Relaxed structures: Fm-3m NaCl(110) on P21/c Ag2SiS3(001)

6 cells of NaCl(110) on 3 of Ag2SiS3(001), with [1-1-2] along [010]; the film is strained by +2.8% and −2.8% in the plane and −0.1% along its normal. The learned potential PET-MAD placed the film on the substrate, for up to three pairs of terminations. DFT then relaxed up to 6 Å on each side of the interface, with the rest of the substrate held and the rest of the film rigid, and the same atoms of each slab alone.

The interface (48 Ag, 60 Cl, 60 Na, 72 S and 24 Si atoms), relaxed in r2SCAN+rVV10:
264
Lattice="0 6.6115 0 -19.7625 0 0 0 0 56" pbc="T T F"
Ag -15.459 3.221 7.346
Ag -8.872 3.221 7.346
Ag -2.284 3.221 7.346
S -13.6 1.689 7.506
S -7.012 1.689 7.506
S -0.425 1.689 7.506
S -17.193 4.848 7.48
S -10.606 4.848 7.48
S -4.018 4.848 7.48
Ag -19.347 3.919 8.347
Ag -12.759 3.919 8.347
Ag -6.172 3.919 8.347
S -16.663 1.187 9.137
S -10.076 1.187 9.137
S -3.489 1.187 9.137
Si -14.486 1.073 9.304
Si -7.899 1.073 9.304
Si -1.311 1.073 9.304
Si -16.528 5.642 9.299
Si -9.94 5.642 9.299
Si -3.353 5.642 9.299
S -14.374 5.536 9.573
S -7.787 5.536 9.573
S -1.2 5.536 9.573
Ag -18.041 2.577 10.721
Ag -11.454 2.577 10.721
Ag -4.866 2.577 10.721
S -13.867 2.011 11.075
S -7.279 2.011 11.075
S -0.692 2.011 11.075
S -17.496 4.996 11.054
S -10.908 4.996 11.054
S -4.321 4.996 11.054
Ag -18.957 0.223 12.244
Ag -12.369 0.223 12.244
Ag -5.782 0.223 12.244
Ag -15.567 3.529 12.213
Ag -8.98 3.529 12.213
Ag -2.392 3.529 12.213
S -17.023 1.676 13.34
S -10.436 1.676 13.34
S -3.848 1.676 13.34
S -14.083 5.317 13.392
S -7.495 5.317 13.392
S -0.908 5.317 13.392
Ag -16.492 5.88 13.872
Ag -9.905 5.88 13.872
Ag -3.317 5.88 13.872
S -13.578 2.176 14.832
S -6.99 2.176 14.832
S -0.403 2.176 14.832
Si -18.006 2.28 15.092
Si -11.419 2.28 15.092
Si -4.831 2.28 15.092
Si -13.468 4.332 15.129
Si -6.88 4.332 15.129
Si -0.293 4.332 15.129
S -17.896 4.436 15.388
S -11.309 4.436 15.388
S -4.722 4.436 15.388
Ag -14.982 0.731 16.349
Ag -8.394 0.731 16.349
Ag -1.807 0.731 16.349
S -17.391 1.294 16.829
S -10.804 1.294 16.829
S -4.216 1.294 16.829
S -14.451 4.935 16.881
S -7.863 4.935 16.881
S -1.276 4.935 16.881
Ag -15.907 3.083 18.008
Ag -9.319 3.083 18.008
Ag -2.732 3.083 18.008
Ag -19.105 6.388 17.977
Ag -12.517 6.388 17.977
Ag -5.93 6.388 17.977
S -13.973 1.629 19.104
S -7.386 1.629 19.104
S -0.798 1.629 19.104
S -17.62 4.6 19.156
S -11.033 4.6 19.156
S -4.446 4.6 19.156
Ag -13.442 4.037 19.636
Ag -6.855 4.037 19.636
Ag -0.268 4.037 19.636
S -17.115 1.13 20.596
S -10.528 1.13 20.596
S -3.94 1.13 20.596
Si -14.956 1.026 20.856
Si -8.369 1.026 20.856
Si -1.782 1.026 20.856
Si -17.006 5.585 20.893
Si -10.418 5.585 20.893
Si -3.83 5.585 20.893
S -14.847 5.482 21.153
S -8.259 5.482 21.153
S -1.672 5.482 21.153
Ag -18.52 2.574 22.113
Ag -11.932 2.574 22.113
Ag -5.344 2.574 22.113
S -14.341 2.011 22.593
S -7.754 2.011 22.593
S -1.167 2.011 22.593
S -17.988 4.982 22.645
S -11.401 4.982 22.645
S -4.814 4.982 22.645
Ag -16.055 3.529 23.741
Ag -9.467 3.529 23.741
Ag -2.88 3.529 23.741
Ag -19.445 0.223 23.772
Ag -12.857 0.223 23.772
Ag -6.27 0.223 23.772
S -4.383 1.75 24.776
S -1.247 5.128 24.853
S -8.042 5.417 24.886
S -17.411 1.51 24.989
S -10.954 1.751 24.961
S -14.633 5.379 24.978
Ag -3.552 6.042 25.143
Ag -10.457 5.922 25.352
Ag -17.11 5.659 25.508
S -0.878 1.889 26.252
S -14.101 2.266 26.434
S -7.343 2.443 26.521
Si -5.155 2.53 26.572
Si -0.815 4.039 26.597
Si -7.245 4.613 26.65
Si -18.527 1.999 26.699
Si -11.945 2.411 26.696
Si -14.009 4.428 26.726
S -5.079 4.698 26.705
S -11.837 4.567 26.939
S -18.425 4.161 27.003
Ag -9.07 0.881 27.622
Ag -2.282 0.301 27.744
Ag -15.621 0.779 27.848
S -4.261 1.735 28.276
S -1.931 4.507 28.279
S -8.043 5.363 28.446
S -18.058 1.032 28.506
S -11.308 1.56 28.489
S -14.941 4.953 28.531
Ag -6.215 0.342 28.731
Ag -13.136 6.606 29.031
Ag -19.629 5.804 29.128
Na -3.82 3.267 30.829
Cl -14.992 1.47 30.852
Na -13.433 3.635 30.872
Cl -18.445 4.035 30.885
Na -16.662 5.997 30.935
Na -0.167 1.83 30.957
Cl -1.848 6.34 31.033
Cl -11.79 5.735 31.138
Na -10.248 1.33 31.177
Cl -8.645 3.37 31.196
Cl -5.549 1.109 31.266
Na -7.139 5.505 31.284
Cl -18.362 0.52 32.84
Na -16.747 2.664 32.791
Cl -1.978 2.732 32.846
Cl -15.118 4.783 32.849
Na -13.501 0.328 32.939
Cl -5.228 4.565 32.912
Na -0.333 4.96 32.874
Na -3.627 0.298 32.972
Cl -11.928 2.499 32.965
Na -10.225 4.6 33.025
Cl -8.653 0.196 33.082
Na -7.005 2.412 33.069
Cl -15.168 1.47 34.878
Na -0.317 1.524 34.856
Na -3.595 3.643 34.916
Cl -18.434 3.718 34.851
Na -13.528 3.651 34.912
Cl -11.887 5.826 34.949
Na -6.894 5.798 34.945
Na -16.791 5.896 34.877
Cl -1.952 5.907 34.927
Na -10.252 1.411 34.962
Cl -5.25 1.404 34.966
Cl -8.571 3.601 34.996
Cl -18.44 0.348 36.889
Na -13.5 0.348 36.889
Cl -8.559 0.348 36.889
Na -3.619 0.348 36.889
Na -16.794 2.552 36.889
Cl -11.853 2.552 36.889
Na -6.912 2.552 36.889
Cl -1.972 2.552 36.889
Cl -15.147 4.756 36.889
Na -10.206 4.756 36.889
Cl -5.265 4.756 36.889
Na -0.325 4.756 36.889
Cl -15.147 1.45 38.851
Na -10.206 1.45 38.851
Cl -5.265 1.45 38.851
Na -0.325 1.45 38.851
Cl -18.44 3.654 38.851
Na -13.5 3.654 38.851
Cl -8.559 3.654 38.851
Na -3.619 3.654 38.851
Na -16.794 5.858 38.851
Cl -11.853 5.858 38.851
Na -6.912 5.858 38.851
Cl -1.972 5.858 38.851
Cl -18.44 0.348 40.812
Na -13.5 0.348 40.812
Cl -8.559 0.348 40.812
Na -3.619 0.348 40.812
Na -16.794 2.552 40.812
Cl -11.853 2.552 40.812
Na -6.912 2.552 40.812
Cl -1.972 2.552 40.812
Cl -15.147 4.756 40.812
Na -10.206 4.756 40.812
Cl -5.265 4.756 40.812
Na -0.325 4.756 40.812
Cl -15.147 1.45 42.774
Na -10.206 1.45 42.774
Cl -5.265 1.45 42.774
Na -0.325 1.45 42.774
Cl -18.44 3.654 42.774
Na -13.5 3.654 42.774
Cl -8.559 3.654 42.774
Na -3.619 3.654 42.774
Na -16.794 5.858 42.774
Cl -11.853 5.858 42.774
Na -6.912 5.858 42.774
Cl -1.972 5.858 42.774
Na -13.503 0.35 44.704
Na -3.622 0.35 44.704
Na -16.797 2.554 44.704
Na -6.916 2.554 44.704
Na -10.21 4.758 44.704
Na -0.328 4.758 44.704
Cl -18.439 0.349 44.753
Cl -8.558 0.349 44.753
Cl -11.852 2.553 44.753
Cl -1.97 2.553 44.753
Cl -15.146 4.756 44.753
Cl -5.264 4.756 44.753
Cl -15.146 1.455 46.674
Cl -5.265 1.455 46.674
Cl -18.44 3.659 46.674
Cl -8.559 3.659 46.674
Cl -11.853 5.862 46.674
Cl -1.971 5.862 46.674
Na -10.202 1.453 46.769
Na -0.321 1.453 46.769
Na -13.496 3.657 46.769
Na -3.615 3.657 46.769
Na -16.79 5.861 46.769
Na -6.909 5.861 46.769
Na -13.502 0.353 48.48
Na -3.621 0.353 48.48
Na -16.796 2.557 48.48
Na -6.914 2.557 48.48
Na -10.208 4.761 48.48
Na -0.327 4.761 48.48
Cl -18.438 0.35 48.685
Cl -8.557 0.35 48.685
Cl -11.851 2.554 48.685
Cl -1.97 2.554 48.685
Cl -15.145 4.758 48.685
Cl -5.263 4.758 48.685

The strained slab of Fm-3m NaCl(110) alone (60 Cl and 60 Na atoms), relaxed in r2SCAN+rVV10:
120
Lattice="0 6.6115 0 -19.7625 0 0 0 0 30.72" pbc="T T F"
Cl -15.149 1.45 6.505
Cl -5.27 1.446 6.505
Cl -18.443 3.654 6.504
Cl -8.562 3.654 6.505
Cl -11.854 5.858 6.508
Cl -1.978 5.854 6.504
Na -10.212 1.45 6.704
Na -0.329 1.453 6.703
Na -3.63 3.649 6.702
Na -13.504 3.654 6.705
Na -16.797 5.857 6.705
Na -6.924 5.853 6.702
Na -13.5 0.349 8.414
Na -3.614 0.344 8.411
Na -16.796 2.552 8.415
Na -6.911 2.553 8.416
Na -10.206 4.757 8.415
Na -0.332 4.757 8.407
Cl -18.445 0.348 8.515
Cl -8.562 0.351 8.516
Cl -11.855 2.555 8.516
Cl -1.975 2.552 8.515
Cl -15.149 4.757 8.517
Cl -5.269 4.757 8.516
Cl -15.147 1.45 10.445
Cl -5.264 1.451 10.444
Cl -18.441 3.652 10.444
Cl -8.557 3.655 10.445
Cl -11.852 5.858 10.445
Cl -1.971 5.856 10.445
Na -10.207 1.453 10.493
Na -0.326 1.451 10.492
Na -13.502 3.656 10.492
Na -3.619 3.656 10.493
Na -16.796 5.857 10.493
Na -6.911 5.862 10.492
Cl -18.439 0.348 12.42
Na -13.499 0.348 12.42
Cl -8.558 0.348 12.42
Na -3.617 0.348 12.42
Na -16.792 2.552 12.42
Cl -11.852 2.552 12.42
Na -6.911 2.552 12.42
Cl -1.97 2.552 12.42
Cl -15.146 4.756 12.42
Na -10.205 4.756 12.42
Cl -5.264 4.756 12.42
Na -0.324 4.756 12.42
Cl -15.146 1.45 14.382
Na -10.205 1.45 14.382
Cl -5.264 1.45 14.382
Na -0.324 1.45 14.382
Cl -18.439 3.654 14.382
Na -13.499 3.654 14.382
Cl -8.558 3.654 14.382
Na -3.617 3.654 14.382
Na -16.792 5.858 14.382
Cl -11.852 5.858 14.382
Na -6.911 5.858 14.382
Cl -1.97 5.858 14.382
Cl -18.439 0.348 16.344
Na -13.499 0.348 16.344
Cl -8.558 0.348 16.344
Na -3.617 0.348 16.344
Na -16.792 2.552 16.344
Cl -11.852 2.552 16.344
Na -6.911 2.552 16.344
Cl -1.97 2.552 16.344
Cl -15.146 4.756 16.344
Na -10.205 4.756 16.344
Cl -5.264 4.756 16.344
Na -0.324 4.756 16.344
Cl -15.146 1.45 18.305
Na -10.205 1.45 18.305
Cl -5.264 1.45 18.305
Na -0.324 1.45 18.305
Cl -18.439 3.654 18.305
Na -13.499 3.654 18.305
Cl -8.558 3.654 18.305
Na -3.617 3.654 18.305
Na -16.792 5.858 18.305
Cl -11.852 5.858 18.305
Na -6.911 5.858 18.305
Cl -1.97 5.858 18.305
Na -13.502 0.35 20.235
Na -3.621 0.35 20.235
Na -16.796 2.554 20.235
Na -6.915 2.554 20.235
Na -10.208 4.758 20.235
Na -0.327 4.758 20.235
Cl -18.438 0.349 20.284
Cl -8.557 0.349 20.284
Cl -11.851 2.553 20.284
Cl -1.969 2.553 20.284
Cl -15.144 4.757 20.284
Cl -5.263 4.757 20.284
Cl -15.145 1.455 22.205
Cl -5.264 1.455 22.205
Cl -18.439 3.659 22.205
Cl -8.558 3.659 22.205
Cl -11.851 5.863 22.205
Cl -1.97 5.863 22.205
Na -10.201 1.454 22.3
Na -0.32 1.454 22.3
Na -13.495 3.658 22.3
Na -3.614 3.658 22.3
Na -16.789 5.862 22.3
Na -6.908 5.862 22.3
Na -13.501 0.353 24.011
Na -3.62 0.353 24.011
Na -16.795 2.557 24.011
Na -6.913 2.557 24.011
Na -10.207 4.761 24.011
Na -0.326 4.761 24.011
Cl -18.437 0.351 24.216
Cl -8.556 0.351 24.216
Cl -11.85 2.555 24.216
Cl -1.969 2.555 24.216
Cl -15.144 4.759 24.216
Cl -5.262 4.759 24.216

The interface (48 Ag, 60 Cl, 60 Na, 72 S and 24 Si atoms), relaxed in r2SCAN+rVV10:
264
Lattice="0 6.6115 0 -19.7625 0 0 0 0 56" pbc="T T F"
S -13.745 1.668 7.433
S -7.157 1.668 7.433
S -0.57 1.668 7.433
Ag -18.71 6.537 7.356
Ag -12.123 6.537 7.356
Ag -5.535 6.537 7.356
S -17.193 4.672 7.576
S -10.606 4.672 7.576
S -4.018 4.672 7.576
Ag -19.437 3.821 8.363
Ag -12.849 3.821 8.363
Ag -6.262 3.821 8.363
S -16.677 1.165 9.138
S -10.09 1.165 9.138
S -3.502 1.165 9.138
Si -14.516 1.034 9.273
Si -7.928 1.034 9.273
Si -1.341 1.034 9.273
Si -16.562 5.605 9.343
Si -9.975 5.605 9.343
Si -3.387 5.605 9.343
S -14.415 5.491 9.585
S -7.828 5.491 9.585
S -1.24 5.491 9.585
Ag -18.031 2.574 10.728
Ag -11.444 2.574 10.728
Ag -4.856 2.574 10.728
S -13.87 2.005 11.022
S -7.282 2.005 11.022
S -0.695 2.005 11.022
S -17.51 4.991 11.117
S -10.923 4.991 11.117
S -4.335 4.991 11.117
Ag -18.957 0.223 12.246
Ag -12.369 0.223 12.246
Ag -5.782 0.223 12.246
Ag -15.567 3.529 12.215
Ag -8.98 3.529 12.215
Ag -2.392 3.529 12.215
S -17.023 1.676 13.342
S -10.436 1.676 13.342
S -3.848 1.676 13.342
S -14.083 5.317 13.394
S -7.495 5.317 13.394
S -0.908 5.317 13.394
Ag -16.492 5.88 13.874
Ag -9.905 5.88 13.874
Ag -3.317 5.88 13.874
S -13.578 2.176 14.834
S -6.99 2.176 14.834
S -0.403 2.176 14.834
Si -18.006 2.28 15.094
Si -11.419 2.28 15.094
Si -4.831 2.28 15.094
Si -13.468 4.332 15.131
Si -6.88 4.332 15.131
Si -0.293 4.332 15.131
S -17.896 4.436 15.391
S -11.309 4.436 15.391
S -4.722 4.436 15.391
Ag -14.982 0.731 16.351
Ag -8.394 0.731 16.351
Ag -1.807 0.731 16.351
S -17.391 1.294 16.831
S -10.804 1.294 16.831
S -4.216 1.294 16.831
S -14.451 4.935 16.883
S -7.863 4.935 16.883
S -1.276 4.935 16.883
Ag -15.907 3.083 18.01
Ag -9.319 3.083 18.01
Ag -2.732 3.083 18.01
Ag -19.105 6.388 17.979
Ag -12.517 6.388 17.979
Ag -5.93 6.388 17.979
S -13.973 1.629 19.106
S -7.386 1.629 19.106
S -0.798 1.629 19.106
S -17.62 4.6 19.158
S -11.033 4.6 19.158
S -4.446 4.6 19.158
Ag -13.442 4.037 19.638
Ag -6.855 4.037 19.638
Ag -0.268 4.037 19.638
S -17.115 1.13 20.599
S -10.528 1.13 20.599
S -3.94 1.13 20.599
Si -14.956 1.026 20.858
Si -8.369 1.026 20.858
Si -1.782 1.026 20.858
Si -17.006 5.585 20.896
Si -10.418 5.585 20.896
Si -3.83 5.585 20.896
S -14.847 5.482 21.155
S -8.259 5.482 21.155
S -1.672 5.482 21.155
Ag -18.52 2.574 22.115
Ag -11.932 2.574 22.115
Ag -5.344 2.574 22.115
S -14.341 2.011 22.595
S -7.754 2.011 22.595
S -1.167 2.011 22.595
S -17.988 4.982 22.647
S -11.401 4.982 22.647
S -4.814 4.982 22.647
Ag -16.055 3.529 23.743
Ag -9.467 3.529 23.743
Ag -2.88 3.529 23.743
Ag -19.445 0.223 23.774
Ag -12.857 0.223 23.774
Ag -6.27 0.223 23.774
S -4.346 1.648 24.724
S -7.941 5.338 24.817
S -17.436 1.608 24.936
S -10.914 1.784 24.983
S -1.322 5.16 24.987
S -14.682 5.402 24.994
Ag -10.314 5.987 25.229
Ag -3.737 5.856 25.26
Ag -17.146 5.751 25.492
S -7.538 2.333 26.336
S -0.821 1.913 26.413
S -13.969 2.294 26.425
Si -5.376 2.19 26.48
Si -7.268 4.479 26.609
Si -18.431 2.126 26.709
Si -11.828 2.538 26.721
Si -0.814 4.072 26.712
Si -13.966 4.454 26.71
S -5.109 4.338 26.819
S -11.801 4.708 26.813
S -18.425 4.281 27.044
Ag -9.14 0.851 27.646
Ag -2.41 0.302 27.704
Ag -15.376 0.684 27.765
S -4.869 0.899 28.037
S -8.024 5.394 28.333
S -17.807 1.119 28.441
S -1.799 4.581 28.477
S -11.212 1.843 28.604
S -14.746 4.98 28.58
Ag -3.4 2.776 28.778
Ag -16.299 3.083 29.063
Ag -9.812 3.864 29.087
Na -12.877 3.846 30.767
Na -6.346 5.857 30.819
Cl -14.531 1.72 30.854
Cl -11.035 5.793 30.88
Na -19.3 1.911 30.962
Na -16.119 6.195 30.998
Na -9.584 1.432 31.139
Cl -17.741 4.091 31.056
Cl -1.197 6.506 31.133
Cl -4.304 2.17 31.167
Cl -7.941 3.574 31.161
Na -2.653 4.322 31.318
Na -12.794 0.538 32.769
Cl -14.416 5.021 32.827
Cl -7.812 0.458 32.891
Cl -17.67 0.737 32.92
Cl -11.224 2.711 32.867
Na -16.055 2.882 32.911
Na -9.513 4.875 32.948
Cl -4.583 5.242 32.919
Na -2.848 0.836 32.993
Na -6.162 2.808 32.992
Cl -1.121 3.006 33.029
Na -19.344 5.229 32.958
Cl -14.406 1.73 34.864
Na -9.493 1.693 34.879
Na -19.318 1.8 34.93
Na -12.787 3.922 34.869
Cl -7.843 3.9 34.94
Cl -17.677 4.002 34.915
Na -2.89 4.021 34.924
Cl -11.141 6.111 34.863
Na -16.042 6.171 34.889
Na -6.194 6.155 34.929
Cl -1.239 6.223 34.948
Cl -4.535 1.797 34.958
Cl -17.71 0.655 36.876
Na -12.769 0.655 36.876
Cl -7.829 0.655 36.876
Na -2.888 0.655 36.876
Na -16.063 2.859 36.876
Cl -11.122 2.859 36.876
Na -6.182 2.859 36.876
Cl -1.241 2.859 36.876
Na -19.357 5.063 36.876
Cl -14.416 5.063 36.876
Na -9.476 5.063 36.876
Cl -4.535 5.063 36.876
Na -19.357 1.757 38.837
Cl -14.416 1.757 38.837
Na -9.476 1.757 38.837
Cl -4.535 1.757 38.837
Cl -17.71 3.961 38.837
Na -12.769 3.961 38.837
Cl -7.829 3.961 38.837
Na -2.888 3.961 38.837
Na -16.063 6.165 38.837
Cl -11.122 6.165 38.837
Na -6.182 6.165 38.837
Cl -1.241 6.165 38.837
Cl -17.71 0.655 40.799
Na -12.769 0.655 40.799
Cl -7.829 0.655 40.799
Na -2.888 0.655 40.799
Na -16.063 2.859 40.799
Cl -11.122 2.859 40.799
Na -6.182 2.859 40.799
Cl -1.241 2.859 40.799
Na -19.357 5.063 40.799
Cl -14.416 5.063 40.799
Na -9.476 5.063 40.799
Cl -4.535 5.063 40.799
Na -19.357 1.757 42.761
Cl -14.416 1.757 42.761
Na -9.476 1.757 42.761
Cl -4.535 1.757 42.761
Cl -17.71 3.961 42.761
Na -12.769 3.961 42.761
Cl -7.829 3.961 42.761
Na -2.888 3.961 42.761
Na -16.063 6.165 42.761
Cl -11.122 6.165 42.761
Na -6.182 6.165 42.761
Cl -1.241 6.165 42.761
Cl -17.709 0.656 44.739
Na -12.773 0.657 44.691
Cl -7.827 0.656 44.739
Na -2.892 0.657 44.691
Na -16.066 2.861 44.691
Cl -11.121 2.86 44.739
Na -6.185 2.861 44.691
Cl -1.24 2.86 44.739
Na -19.36 5.065 44.691
Cl -14.415 5.063 44.739
Na -9.479 5.065 44.691
Cl -4.534 5.063 44.739
Cl -14.416 1.762 46.661
Cl -4.535 1.762 46.661
Cl -17.709 3.965 46.661
Cl -7.828 3.965 46.661
Cl -11.122 6.169 46.661
Cl -1.241 6.169 46.661
Na -19.353 1.76 46.756
Na -9.472 1.76 46.756
Na -12.766 3.964 46.756
Na -2.884 3.964 46.756
Na -16.059 6.168 46.756
Na -6.178 6.168 46.756
Na -12.771 0.66 48.466
Na -2.89 0.66 48.466
Na -16.065 2.864 48.466
Na -6.184 2.864 48.466
Na -19.359 5.068 48.466
Na -9.478 5.068 48.466
Cl -17.708 0.657 48.672
Cl -7.827 0.657 48.672
Cl -11.12 2.861 48.672
Cl -1.239 2.861 48.672
Cl -14.414 5.065 48.672
Cl -4.533 5.065 48.672
